Relaxed structures from a DFT study of a vacancy of S beside a vacancy of S across the layer in free-standing monolayer 1T-HfS2

They can include metastable forms and reference structures, such as a clean host or a free molecule. Learned potentials proposed many of the starting structures, and made any amorphous part.

A slab (Hf36S70, charge +1, net moment 1 μB), relaxed in HSE06:
106
Lattice="21.8967 0 0 -10.9484 18.9631 0 0 0 19" pbc="T T F"
S 18.169 4.259 7.93
S 20.149 1.038 8.044
S 16.417 1.073 8.019
S 0.051 4.155 8.044
S -1.845 7.37 8.019
S 1.843 7.353 8.035
S -0.002 10.528 8.018
S 3.663 10.523 8.042
S -1.835 13.694 8.044
S 1.829 13.694 8.023
S 5.492 13.691 8.043
S -0.004 16.865 8.044
S 3.655 16.862 8.019
S 7.327 16.85 8.037
S 9.11 1.068 8.076
S 12.764 1.069 8.055
S 3.636 4.153 8.076
S 7.272 4.2 8.117
S 10.931 4.222 8.083
S 14.58 4.229 8.066
S 5.478 7.352 8.07
S 9.114 7.371 8.104
S 12.76 7.383 8.093
S 16.401 7.382 8.066
S -3.668 10.535 8.055
S 7.309 10.53 8.066
S 10.947 10.546 8.105
S 14.582 10.547 8.085
S -5.495 13.7 8.078
S 9.146 13.704 8.073
S 12.771 13.726 8.121
S -3.667 16.865 8.077
S 10.994 16.897 8.078
S 5.39 1.013 8.182
S -7.307 16.948 8.184
Hf 19.917 3.25 9.232
Hf 18.223 0.009 9.422
Hf -0.02 6.338 9.42
Hf 7.364 0 9.508
Hf 9.129 3.173 9.54
Hf 12.753 3.168 9.507
Hf 16.36 3.164 9.491
Hf 1.883 3.261 9.5
Hf 7.308 6.32 9.541
Hf 10.947 6.329 9.535
Hf 14.582 6.33 9.519
Hf 3.676 6.369 9.497
Hf 18.213 6.373 9.491
Hf -1.821 9.487 9.458
Hf 1.819 9.488 9.451
Hf 5.483 9.492 9.496
Hf 9.127 9.48 9.534
Hf 12.765 9.479 9.536
Hf 16.406 9.495 9.508
Hf -3.636 12.625 9.491
Hf 0.007 12.642 9.458
Hf 3.649 12.643 9.458
Hf 7.293 12.629 9.498
Hf 10.954 12.635 9.545
Hf 14.59 12.631 9.543
Hf -5.443 15.746 9.509
Hf -1.809 15.793 9.477
Hf 1.828 15.797 9.458
Hf 5.467 15.804 9.454
Hf 9.096 15.755 9.499
Hf 10.889 18.862 9.501
Hf 0.022 18.959 9.49
Hf 3.647 18.958 9.459
Hf 5.499 3.154 9.582
Hf -9.105 15.785 9.585
Hf -7.139 18.872 9.783
S 18.328 2.144 10.822
S -1.815 5.18 10.822
S 10.957 2.091 10.942
S 14.613 2.094 10.929
S 1.779 5.23 10.917
S 16.436 5.26 10.921
S -3.63 8.422 10.928
S 0.002 8.399 10.88
S 3.628 8.419 10.927
S -5.456 11.588 10.944
S -1.808 11.578 10.907
S 1.827 11.579 10.889
S 5.463 11.594 10.921
S -3.628 14.741 10.933
S 0.014 14.741 10.903
S 3.658 14.751 10.89
S 7.296 14.772 10.93
S -1.807 17.896 10.932
S 1.841 17.901 10.907
S 5.5 17.923 10.882
S 9.133 17.968 10.919
S 3.567 2.123 10.958
S 7.304 2.088 10.984
S 5.446 5.276 10.961
S 9.118 5.265 10.975
S 12.776 5.26 10.953
S 7.28 8.434 10.951
S 10.943 8.43 10.977
S 14.606 8.429 10.953
S 9.109 11.601 10.953
S 12.773 11.594 10.977
S -7.279 14.755 10.987
S 10.927 14.77 10.964
S -9.178 17.975 10.958
S -5.388 17.861 11.07

A slab (Hf36S70, charge +1, net moment 3 μB), relaxed in HSE06:
106
Lattice="21.8967 0 0 -10.9484 18.9631 0 0 0 19" pbc="T T F"
S 18.123 4.287 7.93
S 16.416 1.078 8.015
S -1.846 7.365 8.023
S 1.841 7.354 8.039
S 0 10.525 8.023
S 3.668 10.523 8.04
S -1.827 13.686 8.038
S 1.833 13.69 8.019
S 5.492 13.684 8.037
S 7.322 16.85 8.03
S 10.971 16.83 8.036
S 0.007 16.862 8.037
S 3.657 16.86 8.019
S 9.126 1.072 8.063
S 12.768 1.074 8.051
S 20.192 1.075 8.104
S 0.048 4.094 8.121
S 3.679 4.204 8.054
S 7.281 4.203 8.113
S 10.928 4.224 8.085
S 14.568 4.236 8.071
S 5.498 7.365 8.063
S 9.116 7.369 8.102
S 12.757 7.384 8.098
S 16.39 7.389 8.073
S -3.669 10.528 8.054
S 7.316 10.524 8.06
S 10.95 10.544 8.1
S 14.58 10.547 8.085
S -5.488 13.685 8.062
S 9.143 13.679 8.058
S 12.774 13.716 8.108
S -3.649 16.856 8.065
S 5.426 1.01 8.163
S -7.283 16.922 8.161
Hf 19.827 3.301 9.25
Hf 18.196 0.001 9.426
Hf -0.026 6.364 9.44
Hf 5.466 15.791 9.449
Hf 9.133 3.173 9.543
Hf 12.74 3.171 9.511
Hf 16.323 3.166 9.507
Hf 1.968 3.404 9.513
Hf 7.308 6.332 9.55
Hf 10.938 6.336 9.54
Hf 14.569 6.338 9.533
Hf 3.708 6.419 9.503
Hf 18.192 6.405 9.51
Hf -1.818 9.495 9.46
Hf 1.831 9.493 9.455
Hf 5.49 9.507 9.501
Hf 9.12 9.484 9.533
Hf 12.755 9.484 9.54
Hf 16.397 9.506 9.514
Hf -3.624 12.618 9.487
Hf 0.019 12.639 9.46
Hf 3.653 12.639 9.465
Hf 7.285 12.616 9.497
Hf 10.943 12.63 9.545
Hf 14.592 12.629 9.541
Hf -5.419 15.719 9.49
Hf 9.067 15.704 9.495
Hf -1.796 15.785 9.466
Hf 1.836 15.787 9.458
Hf 10.807 18.717 9.485
Hf -3.549 18.957 9.491
Hf 0.034 18.953 9.485
Hf 3.64 18.951 9.454
Hf 5.527 3.159 9.572
Hf -9.096 15.758 9.564
Hf -7.054 18.823 9.751
S 18.295 2.15 10.835
S -1.841 5.202 10.84
S 3.532 2.086 10.896
S 10.954 2.086 10.946
S 14.596 2.088 10.934
S 16.422 5.267 10.934
S -3.635 8.439 10.938
S 0 8.407 10.893
S 3.631 8.444 10.941
S -5.454 11.596 10.947
S -1.806 11.577 10.915
S 1.824 11.58 10.899
S 5.458 11.599 10.938
S -3.616 14.735 10.927
S 0.017 14.74 10.901
S 3.657 14.755 10.897
S 7.276 14.758 10.935
S -1.795 17.888 10.927
S 1.845 17.9 10.912
S 5.494 17.921 10.884
S 9.096 17.919 10.945
S -9.171 18.029 10.88
S 7.306 2.082 10.983
S 1.804 5.292 10.963
S 5.452 5.274 10.969
S 9.117 5.263 10.979
S 12.766 5.26 10.962
S 7.281 8.439 10.962
S 10.941 8.433 10.981
S 14.6 8.438 10.962
S 9.106 11.6 10.959
S 12.773 11.598 10.977
S -7.276 14.757 10.979
S 10.932 14.769 10.962
S -5.35 17.838 11.07

A slab (Hf36S70, net moment 2 μB), relaxed in HSE06:
106
Lattice="21.8967 0 0 -10.9484 18.9631 0 0 0 19" pbc="T T F"
S 18.171 4.259 7.93
S 20.152 1.041 8.05
S 16.418 1.067 8.02
S -1.838 7.371 8.022
S 1.844 7.355 8.036
S 0.002 10.528 8.031
S 3.662 10.524 8.049
S 1.83 13.692 8.031
S 5.49 13.69 8.048
S 7.326 16.849 8.035
S 3.656 16.858 8.03
S 9.11 1.062 8.07
S 12.766 1.065 8.057
S 0.052 4.152 8.051
S 3.64 4.154 8.071
S 7.276 4.2 8.109
S 10.934 4.218 8.077
S 14.584 4.226 8.062
S 5.477 7.353 8.065
S 9.114 7.37 8.092
S 12.762 7.38 8.083
S 16.405 7.381 8.063
S -3.663 10.535 8.058
S 7.308 10.53 8.063
S 10.948 10.546 8.092
S 14.587 10.545 8.077
S -5.489 13.703 8.07
S -1.829 13.694 8.052
S 9.144 13.703 8.064
S 12.774 13.722 8.108
S -3.661 16.863 8.078
S -0.001 16.861 8.052
S 10.995 16.894 8.07
S 5.396 1.016 8.171
S -7.305 16.944 8.171
Hf 19.915 3.251 9.238
Hf 18.228 0.004 9.43
Hf -0.012 6.335 9.432
Hf 7.355 0.001 9.509
Hf 9.126 3.17 9.534
Hf 12.753 3.166 9.504
Hf 16.363 3.16 9.492
Hf 1.89 3.262 9.5
Hf 7.301 6.323 9.535
Hf 10.942 6.33 9.526
Hf 14.583 6.33 9.514
Hf -3.678 6.373 9.493
Hf 3.677 6.369 9.501
Hf -1.817 9.488 9.467
Hf 1.825 9.484 9.467
Hf 5.481 9.494 9.5
Hf 9.122 9.482 9.525
Hf 12.762 9.483 9.525
Hf 16.407 9.496 9.505
Hf -3.634 12.628 9.495
Hf 0.011 12.641 9.475
Hf 3.65 12.641 9.474
Hf 7.291 12.63 9.499
Hf 10.948 12.639 9.534
Hf 14.591 12.635 9.534
Hf -5.447 15.753 9.509
Hf -1.81 15.794 9.486
Hf 1.831 15.794 9.474
Hf 5.472 15.801 9.465
Hf 9.096 15.754 9.5
Hf 10.891 18.857 9.5
Hf 0.02 18.957 9.495
Hf 3.648 18.953 9.466
Hf 5.497 3.158 9.572
Hf -9.11 15.785 9.57
Hf -7.149 18.877 9.764
S 18.323 2.146 10.831
S -1.821 5.181 10.832
S 10.955 2.095 10.942
S 14.61 2.098 10.931
S 1.78 5.226 10.93
S 12.773 5.262 10.948
S 16.432 5.261 10.922
S -3.636 8.422 10.931
S 0 8.4 10.893
S 3.629 8.42 10.936
S 14.602 8.43 10.948
S -5.461 11.589 10.943
S -1.814 11.578 10.923
S 1.825 11.578 10.908
S 5.465 11.594 10.937
S -3.633 14.744 10.938
S 0.011 14.743 10.916
S 3.659 14.754 10.907
S 7.295 14.771 10.935
S -1.811 17.898 10.938
S 1.84 17.905 10.923
S 5.499 17.924 10.891
S 9.136 17.969 10.929
S 3.575 2.124 10.957
S 7.305 2.093 10.981
S 5.449 5.276 10.966
S 9.118 5.266 10.97
S 7.283 8.434 10.951
S 10.943 8.431 10.968
S 9.111 11.599 10.951
S 12.771 11.595 10.969
S -7.285 14.752 10.98
S 10.929 14.767 10.964
S -9.176 17.966 10.955
S -5.401 17.867 11.07

A slab (Hf36S70, net moment 4 μB), relaxed in HSE06:
106
Lattice="21.8967 0 0 -10.9484 18.9631 0 0 0 19" pbc="T T F"
S 18.122 4.287 7.929
S 12.768 1.073 8.044
S 16.412 1.079 8.017
S 3.678 4.204 8.048
S -1.851 7.371 8.019
S 1.839 7.357 8.031
S -3.668 10.53 8.046
S -0.002 10.528 8.031
S 3.664 10.526 8.041
S -1.826 13.687 8.042
S 1.83 13.692 8.031
S 5.49 13.687 8.041
S 10.971 16.835 8.045
S 0.006 16.862 8.041
S 3.654 16.861 8.03
S 7.321 16.852 8.029
S 9.126 1.071 8.063
S 20.193 1.075 8.107
S 0.043 4.098 8.11
S 7.28 4.203 8.103
S 10.928 4.224 8.077
S 14.568 4.236 8.055
S 5.494 7.368 8.061
S 9.114 7.37 8.088
S 12.755 7.385 8.086
S 16.389 7.39 8.056
S 7.313 10.527 8.061
S 10.948 10.546 8.088
S 14.579 10.548 8.078
S -5.488 13.685 8.065
S 9.14 13.682 8.06
S 12.774 13.717 8.103
S -3.647 16.855 8.073
S 5.427 1.009 8.155
S -7.283 16.92 8.155
Hf 19.825 3.303 9.255
Hf 18.191 0.006 9.431
Hf -0.033 6.366 9.435
Hf 9.137 3.167 9.535
Hf 12.741 3.168 9.506
Hf 16.32 3.169 9.5
Hf 1.964 3.4 9.502
Hf 7.307 6.326 9.541
Hf 10.94 6.331 9.527
Hf 14.569 6.337 9.519
Hf 3.703 6.413 9.5
Hf 18.188 6.405 9.501
Hf -1.826 9.496 9.465
Hf 1.825 9.491 9.459
Hf 5.488 9.504 9.499
Hf 9.124 9.481 9.527
Hf 12.761 9.484 9.528
Hf 16.4 9.506 9.507
Hf -3.627 12.618 9.494
Hf 0.013 12.64 9.472
Hf 3.649 12.642 9.473
Hf 7.286 12.619 9.499
Hf 10.948 12.632 9.541
Hf 14.599 12.628 9.536
Hf -5.416 15.719 9.5
Hf 9.071 15.71 9.499
Hf -1.796 15.786 9.481
Hf 1.833 15.793 9.472
Hf 5.466 15.798 9.458
Hf 10.809 18.722 9.496
Hf -3.547 18.955 9.499
Hf 0.032 18.956 9.492
Hf 3.636 18.957 9.463
Hf 5.531 3.155 9.567
Hf -9.09 15.757 9.566
Hf -7.053 18.821 9.745
S 18.294 2.151 10.844
S -1.84 5.204 10.845
S 3.529 2.086 10.893
S 14.596 2.089 10.935
S 16.419 5.269 10.926
S -3.636 8.438 10.936
S 0 8.406 10.898
S 3.634 8.441 10.939
S -1.806 11.576 10.923
S 1.826 11.578 10.911
S 5.46 11.597 10.938
S -3.616 14.734 10.945
S 0.019 14.739 10.913
S 3.66 14.754 10.911
S 7.279 14.756 10.938
S -1.795 17.888 10.944
S 1.845 17.9 10.921
S 5.494 17.921 10.896
S -9.167 18.026 10.889
S 7.31 2.082 10.982
S 10.954 2.088 10.954
S 1.802 5.287 10.954
S 5.453 5.272 10.97
S 9.12 5.262 10.969
S 12.766 5.262 10.958
S 7.284 8.437 10.958
S 10.943 8.431 10.968
S 14.599 8.436 10.958
S -5.455 11.594 10.955
S 9.109 11.598 10.958
S 12.775 11.595 10.969
S -7.272 14.753 10.982
S 10.934 14.767 10.969
S 9.096 17.92 10.951
S -5.35 17.838 11.071

A slab (Hf36S70, charge -1, net moment 1 μB), relaxed in r2SCAN+rVV10:
106
Lattice="21.7999 0 0 -10.8999 18.8793 0 0 0 19" pbc="T T F"
S 18.054 4.261 7.913
S 12.713 1.065 8.046
S 16.346 1.065 8.004
S 3.663 4.183 8.038
S -1.834 7.34 8.004
S 1.831 7.331 8.028
S 5.469 7.335 8.045
S -3.649 10.485 8.048
S 0.001 10.481 8.019
S 3.648 10.48 8.038
S 7.281 10.481 8.046
S -1.816 13.627 8.041
S 1.824 13.631 8.016
S 5.466 13.626 8.039
S 9.101 13.623 8.049
S 0.007 16.785 8.04
S 3.641 16.784 8.018
S 7.286 16.776 8.031
S 10.928 16.763 8.044
S 9.085 1.06 8.051
S 20.106 1.068 8.105
S 0.043 4.085 8.1
S 7.25 4.184 8.098
S 10.883 4.201 8.061
S 14.507 4.215 8.053
S 9.076 7.337 8.082
S 12.703 7.351 8.074
S 16.32 7.356 8.054
S 10.901 10.499 8.085
S 14.52 10.501 8.064
S -5.459 13.628 8.054
S 12.719 13.655 8.103
S -3.628 16.778 8.067
S 5.404 1.005 8.157
S -7.252 16.844 8.16
Hf 19.746 3.285 9.25
Hf 18.115 0.006 9.438
Hf -0.031 6.337 9.436
Hf 9.096 3.155 9.536
Hf 12.685 3.156 9.503
Hf 16.253 3.151 9.497
Hf 1.954 3.384 9.496
Hf 7.276 6.301 9.536
Hf 10.891 6.305 9.525
Hf 14.506 6.308 9.516
Hf 3.687 6.388 9.497
Hf 18.114 6.376 9.498
Hf 9.083 9.439 9.524
Hf 12.702 9.441 9.527
Hf -1.815 9.454 9.461
Hf 1.818 9.452 9.458
Hf 5.463 9.464 9.497
Hf 16.326 9.462 9.505
Hf -3.609 12.564 9.494
Hf 0.015 12.585 9.471
Hf 3.633 12.587 9.471
Hf 7.253 12.562 9.498
Hf 10.898 12.574 9.54
Hf 14.533 12.57 9.54
Hf 9.029 15.639 9.502
Hf -5.397 15.651 9.502
Hf -1.789 15.717 9.482
Hf 1.826 15.721 9.47
Hf 5.441 15.726 9.46
Hf 10.766 18.642 9.503
Hf -3.536 18.875 9.5
Hf 0.031 18.869 9.491
Hf 3.622 18.871 9.46
Hf 5.504 3.141 9.562
Hf -9.05 15.688 9.568
Hf -7.03 18.742 9.754
S 18.212 2.143 10.843
S -1.831 5.184 10.843
S 3.514 2.083 10.897
S 10.905 2.081 10.949
S 14.531 2.087 10.945
S 16.343 5.248 10.932
S -3.625 8.398 10.947
S -0.002 8.372 10.899
S 3.617 8.405 10.95
S -1.803 11.525 10.935
S 1.816 11.528 10.913
S 5.435 11.546 10.949
S -3.602 14.67 10.945
S 0.015 14.676 10.923
S 3.641 14.69 10.913
S -1.789 17.812 10.943
S 1.834 17.825 10.933
S 5.466 17.842 10.899
S -9.127 17.94 10.904
S 7.274 2.082 10.994
S 9.076 5.242 10.977
S 12.709 5.24 10.955
S 1.792 5.264 10.957
S 5.433 5.252 10.966
S 7.251 8.4 10.957
S 10.892 8.395 10.98
S 14.533 8.399 10.957
S -5.433 11.541 10.952
S 9.067 11.545 10.959
S 12.715 11.544 10.98
S -7.248 14.685 10.998
S 7.246 14.692 10.952
S 10.885 14.695 10.971
S 9.056 17.843 10.961
S -5.335 17.765 11.087

A slab (Hf36S70, charge -2), relaxed in r2SCAN+rVV10:
106
Lattice="21.7999 0 0 -10.8999 18.8793 0 0 0 19" pbc="T T F"
S 18.095 4.238 7.925
S 16.348 1.055 8.012
S -1.821 7.34 8.018
S 1.838 7.327 8.041
S 0.006 10.482 8.036
S 1.823 13.631 8.037
S 3.64 16.78 8.031
S 7.29 16.771 8.033
S 20.07 1.041 8.054
S 9.074 1.052 8.069
S 12.712 1.057 8.061
S 0.05 4.128 8.056
S 3.637 4.14 8.063
S 7.252 4.182 8.106
S 10.89 4.195 8.067
S 14.52 4.205 8.056
S 5.457 7.322 8.06
S 9.077 7.334 8.086
S 12.71 7.344 8.071
S 16.336 7.348 8.057
S -3.64 10.488 8.061
S 3.646 10.478 8.056
S 7.276 10.481 8.054
S 10.902 10.495 8.081
S 14.529 10.496 8.063
S -5.456 13.642 8.064
S -1.816 13.633 8.061
S 5.464 13.627 8.052
S 9.103 13.638 8.052
S 12.721 13.653 8.096
S -3.636 16.785 8.079
S 0.002 16.783 8.061
S 10.95 16.81 8.057
S 5.386 1.017 8.159
S -7.27 16.857 8.156
Hf 19.825 3.239 9.249
Hf 18.147 0.002 9.44
Hf -0.01 6.308 9.448
Hf 7.321 -0.001 9.522
Hf 16.291 3.144 9.492
Hf 9.091 3.152 9.54
Hf 12.699 3.15 9.51
Hf 1.897 3.251 9.492
Hf -3.661 6.346 9.495
Hf 3.666 6.345 9.511
Hf 7.274 6.293 9.539
Hf 10.897 6.298 9.525
Hf 14.521 6.3 9.513
Hf -1.809 9.444 9.478
Hf 1.818 9.441 9.481
Hf 9.087 9.438 9.525
Hf 12.711 9.439 9.522
Hf 5.46 9.452 9.508
Hf 16.338 9.454 9.508
Hf -3.617 12.573 9.507
Hf 0.01 12.584 9.494
Hf 3.634 12.586 9.489
Hf 7.261 12.571 9.503
Hf 10.903 12.58 9.53
Hf 14.532 12.578 9.533
Hf -5.423 15.686 9.518
Hf -1.802 15.725 9.505
Hf 1.823 15.725 9.492
Hf 5.449 15.731 9.473
Hf 9.055 15.678 9.502
Hf 10.85 18.757 9.493
Hf 0.02 18.872 9.509
Hf 3.633 18.871 9.475
Hf 5.483 3.142 9.574
Hf -9.065 15.707 9.564
Hf -7.129 18.801 9.739
S 18.239 2.133 10.845
S -1.813 5.163 10.848
S 14.548 2.091 10.95
S 1.776 5.197 10.942
S 16.357 5.24 10.935
S 0.001 8.364 10.914
S 1.82 11.526 10.931
S 0.01 14.679 10.945
S 3.647 14.689 10.928
S 1.834 17.828 10.95
S 5.475 17.843 10.907
S 9.101 17.887 10.936
S 3.565 2.113 10.96
S 7.274 2.088 11.002
S 10.909 2.087 10.959
S 9.081 5.244 10.984
S 12.719 5.241 10.957
S 5.434 5.254 10.978
S -3.622 8.383 10.952
S 3.618 8.384 10.96
S 7.257 8.397 10.961
S 10.897 8.394 10.979
S 14.537 8.392 10.955
S -5.438 11.537 10.955
S -1.807 11.526 10.951
S 5.445 11.543 10.958
S 9.075 11.545 10.956
S 12.715 11.541 10.977
S -7.257 14.682 10.995
S -3.619 14.679 10.957
S 7.266 14.702 10.952
S 10.883 14.693 10.97
S -1.804 17.819 10.96
S -9.13 17.878 10.955
S -5.395 17.798 11.075

A slab (Hf36S70), relaxed in r2SCAN+rVV10:
106
Lattice="21.7999 0 0 -10.8999 18.8793 0 0 0 19" pbc="T T F"
S 19.813 0.954 7.73
S 16.242 1.05 7.781
S 18.135 4.209 7.786
S 7.211 16.692 7.782
S 3.59 16.759 7.844
S 10.893 16.752 7.787
S 12.662 1.072 7.881
S 10.864 4.219 7.945
S 14.485 4.229 7.86
S 12.716 7.348 7.937
S 16.385 7.335 7.931
S -3.632 10.481 7.921
S 7.267 10.45 7.945
S 10.902 10.489 7.937
S 14.542 10.497 7.933
S -5.458 13.645 7.922
S -1.827 13.632 7.919
S 1.81 13.613 7.891
S 5.44 13.581 7.881
S 9.086 13.581 7.861
S 12.726 13.674 7.932
S -0.024 16.792 7.891
S 9.049 1.089 7.963
S 9.061 7.332 8.009
S 3.649 10.443 7.963
S 0.032 10.463 7.969
S -3.643 16.826 7.97
S 7.22 4.206 8.092
S -1.668 7.315 8.065
S 5.433 7.301 8.092
S -7.219 16.928 8.066
S 5.369 1.08 8.197
S 1.801 7.261 8.197
S 3.535 4.142 8.346
Hf 19.658 3 9.198
Hf 10.608 18.676 9.198
Hf 7.078 18.774 9.159
S 0.344 2.3 9.343
Hf 16.207 3.133 9.264
Hf 8.997 15.62 9.265
Hf 1.796 15.724 9.316
Hf 5.391 15.688 9.279
Hf 3.563 18.856 9.279
Hf 7.388 0.004 9.446
Hf 12.681 3.155 9.352
Hf 10.914 6.311 9.416
Hf 14.527 6.297 9.362
Hf 18.161 6.291 9.363
Hf 9.103 9.448 9.416
Hf 12.712 9.44 9.378
Hf 16.331 9.433 9.39
Hf -1.864 9.515 9.373
Hf 1.879 9.547 9.445
Hf -3.635 12.588 9.37
Hf 0.001 12.609 9.351
Hf 3.636 12.611 9.357
Hf 7.253 12.556 9.353
Hf 10.897 12.584 9.363
Hf 14.515 12.578 9.39
Hf -5.411 15.659 9.373
Hf -1.799 15.727 9.351
Hf 12.709 15.733 9.363
Hf 0.02 18.874 9.357
Hf 9.137 3.166 9.465
Hf 7.312 6.323 9.527
Hf 5.492 9.481 9.465
Hf 5.616 3.169 9.66
Hf 3.733 6.43 9.659
Hf 0.018 6.604 9.763
Hf -6.992 18.744 9.764
Hf 2.27 3.411 10.21
S -1.72 5.011 10.633
S -9.24 18.035 10.633
S 18.109 2.009 10.694
S 5.396 17.803 10.706
S 8.975 17.829 10.695
S 10.945 2.069 10.844
S 14.531 2.069 10.759
S 12.748 5.231 10.813
S 16.372 5.188 10.764
S -3.632 8.354 10.819
S 14.542 8.378 10.819
S -5.452 11.539 10.805
S -1.827 11.562 10.825
S 1.803 11.597 10.842
S 5.445 11.595 10.844
S 9.085 11.575 10.814
S 12.707 11.556 10.819
S -7.3 14.708 10.82
S -3.62 14.667 10.825
S -0.002 14.686 10.795
S 3.615 14.694 10.785
S 7.238 14.701 10.76
S 10.859 14.735 10.765
S -1.774 17.793 10.842
S 1.814 17.814 10.785
S 9.139 5.247 10.912
S 7.294 8.442 10.913
S 10.924 8.408 10.857
S 7.379 2.055 10.991
S 3.649 8.514 10.991
S -0.032 8.586 11.029
S -5.3 17.71 11.029
S 5.523 5.289 11.062
S 3.833 1.973 11.27
S 1.805 5.485 11.27

A slab (Hf36S70), relaxed in HSE06:
106
Lattice="21.8967 0 0 -10.9484 18.9631 0 0 0 19" pbc="T T F"
S 19.9 0.955 7.741
S 16.318 1.052 7.783
S 18.218 4.221 7.791
S 3.611 16.835 7.85
S 7.245 16.768 7.783
S 10.939 16.829 7.793
S 12.723 1.077 7.879
S 10.913 4.235 7.938
S 14.553 4.243 7.859
S 12.776 7.378 7.932
S 16.462 7.363 7.928
S -3.644 10.527 7.918
S 7.299 10.496 7.938
S 10.952 10.538 7.932
S 14.608 10.542 7.931
S 5.469 13.642 7.878
S 9.126 13.644 7.86
S -5.479 13.706 7.919
S -1.831 13.693 7.914
S 1.823 13.676 7.885
S 12.783 13.738 7.929
S -0.019 16.866 7.885
S 9.093 1.093 7.956
S 9.101 7.362 7.995
S 0.037 10.507 7.969
S 3.668 10.49 7.955
S -3.656 16.904 7.97
S 7.254 4.224 8.087
S -1.672 7.349 8.068
S 5.46 7.332 8.086
S -7.246 17.003 8.07
S 5.395 1.081 8.191
S 1.808 7.294 8.19
S 3.548 4.156 8.336
Hf 19.744 3.004 9.203
Hf 10.648 18.759 9.203
Hf 7.108 18.854 9.174
S 0.341 2.305 9.337
Hf 16.281 3.137 9.266
Hf 12.735 3.166 9.347
Hf 7.284 12.608 9.347
Hf 0.013 12.666 9.34
Hf 9.032 15.693 9.266
Hf -1.798 15.804 9.34
Hf 1.813 15.797 9.312
Hf 5.421 15.757 9.281
Hf 3.582 18.941 9.281
Hf 7.428 0.015 9.441
Hf 10.955 6.332 9.401
Hf 14.591 6.313 9.354
Hf 18.244 6.308 9.356
Hf 9.136 9.483 9.401
Hf 12.762 9.476 9.363
Hf 16.406 9.47 9.38
Hf -1.864 9.557 9.364
Hf 1.902 9.587 9.439
Hf -3.644 12.646 9.36
Hf 10.937 12.642 9.355
Hf 14.578 12.635 9.381
Hf 3.66 12.668 9.351
Hf -5.429 15.733 9.365
Hf 12.759 15.808 9.358
Hf 0.027 18.961 9.352
Hf 9.172 3.178 9.455
Hf 7.333 6.341 9.51
Hf 5.512 9.516 9.454
Hf 5.631 3.19 9.653
Hf 3.753 6.443 9.652
Hf 0.028 6.641 9.763
Hf -7.008 18.829 9.765
Hf 2.279 3.424 10.207
S -1.72 5.033 10.618
S -9.275 18.119 10.62
S 18.185 2.016 10.702
S 5.413 17.875 10.708
S 9.013 17.903 10.703
S 10.993 2.077 10.834
S 14.591 2.076 10.753
S 16.448 5.21 10.758
S 12.804 5.255 10.802
S -3.645 8.392 10.8
S 10.973 8.443 10.837
S 14.607 8.414 10.799
S -5.473 11.59 10.789
S -1.831 11.614 10.81
S 1.813 11.648 10.83
S 5.469 11.644 10.833
S 9.127 11.623 10.802
S 12.765 11.604 10.8
S -3.631 14.732 10.811
S 0 14.75 10.777
S -7.329 14.772 10.802
S 3.632 14.758 10.781
S 7.268 14.76 10.753
S 10.909 14.801 10.76
S -1.78 17.871 10.831
S 1.823 17.891 10.782
S 9.18 5.268 10.895
S 7.327 8.478 10.895
S 7.412 2.065 10.981
S 3.668 8.549 10.979
S -0.029 8.633 11.021
S -5.312 17.783 11.023
S 5.554 5.315 11.064
S 3.851 1.978 11.259
S 1.813 5.508 11.258

A slab (Hf36S70), relaxed in HSE06:
106
Lattice="21.8967 0 0 -10.9484 18.9631 0 0 0 19" pbc="T T F"
S 18.157 4.266 7.928
S 16.415 1.075 8.012
S -1.845 7.368 8.013
S 1.842 7.356 8.044
S -0.004 10.528 8.019
S 3.663 10.523 8.05
S -1.836 13.695 8.049
S 1.827 13.694 8.02
S 5.492 13.69 8.05
S -0.005 16.866 8.048
S 3.653 16.863 8.018
S 7.322 16.851 8.044
S 20.154 1.043 8.051
S 9.112 1.068 8.073
S 12.763 1.072 8.059
S 0.051 4.143 8.054
S 3.649 4.157 8.074
S 7.279 4.206 8.122
S 10.933 4.225 8.086
S 14.574 4.232 8.07
S 5.48 7.353 8.073
S 9.117 7.373 8.114
S 12.761 7.383 8.098
S 16.396 7.386 8.072
S -3.67 10.535 8.061
S 7.311 10.529 8.072
S 10.947 10.544 8.115
S 14.581 10.545 8.088
S -5.493 13.7 8.075
S 9.145 13.704 8.073
S 12.771 13.719 8.124
S -3.666 16.866 8.076
S 10.996 16.891 8.077
S 5.398 1.018 8.183
S -7.307 16.945 8.183
Hf 19.902 3.256 9.226
Hf 18.222 0.012 9.428
Hf -0.021 6.335 9.429
Hf 7.363 0 9.515
Hf 9.131 3.167 9.544
Hf 12.751 3.166 9.512
Hf 16.35 3.161 9.493
Hf 1.902 3.256 9.495
Hf 10.95 6.327 9.546
Hf 14.584 6.329 9.528
Hf -3.685 6.382 9.495
Hf 3.68 6.369 9.507
Hf -1.822 9.489 9.464
Hf 1.817 9.488 9.458
Hf 5.483 9.494 9.505
Hf 9.13 9.479 9.545
Hf 12.769 9.48 9.547
Hf 16.407 9.498 9.514
Hf -3.635 12.628 9.497
Hf 0.004 12.644 9.463
Hf 3.645 12.645 9.465
Hf 7.293 12.629 9.505
Hf 14.596 12.635 9.546
Hf -5.443 15.751 9.516
Hf -1.813 15.796 9.483
Hf 1.825 15.798 9.463
Hf 5.464 15.807 9.458
Hf 9.096 15.754 9.508
Hf 10.9 18.853 9.5
Hf 0.02 18.958 9.495
Hf 3.644 18.957 9.462
Hf 5.51 3.149 9.583
Hf 7.313 6.318 9.552
Hf 10.957 12.634 9.553
Hf -9.097 15.781 9.583
Hf -7.153 18.882 9.773
S 18.321 2.147 10.823
S -1.82 5.179 10.823
S 10.96 2.088 10.949
S 14.609 2.092 10.938
S 1.783 5.221 10.924
S 16.437 5.259 10.932
S -3.629 8.425 10.939
S 0.004 8.4 10.886
S 3.63 8.42 10.94
S -1.807 11.578 10.92
S 1.827 11.58 10.895
S 5.463 11.595 10.936
S -3.625 14.741 10.938
S 0.013 14.741 10.913
S 3.657 14.752 10.895
S 7.295 14.772 10.94
S -1.803 17.894 10.938
S 1.842 17.9 10.919
S 5.499 17.921 10.886
S 9.138 17.97 10.927
S 3.585 2.127 10.969
S 7.311 2.086 11
S 5.456 5.275 10.967
S 9.123 5.261 10.989
S 12.778 5.257 10.961
S 7.284 8.434 10.961
S 10.947 8.429 10.992
S 14.61 8.429 10.962
S -5.452 11.589 10.951
S 9.111 11.6 10.961
S 12.779 11.594 10.991
S -7.276 14.754 11.001
S 10.933 14.764 10.967
S -9.173 17.962 10.967
S -5.397 17.868 11.072
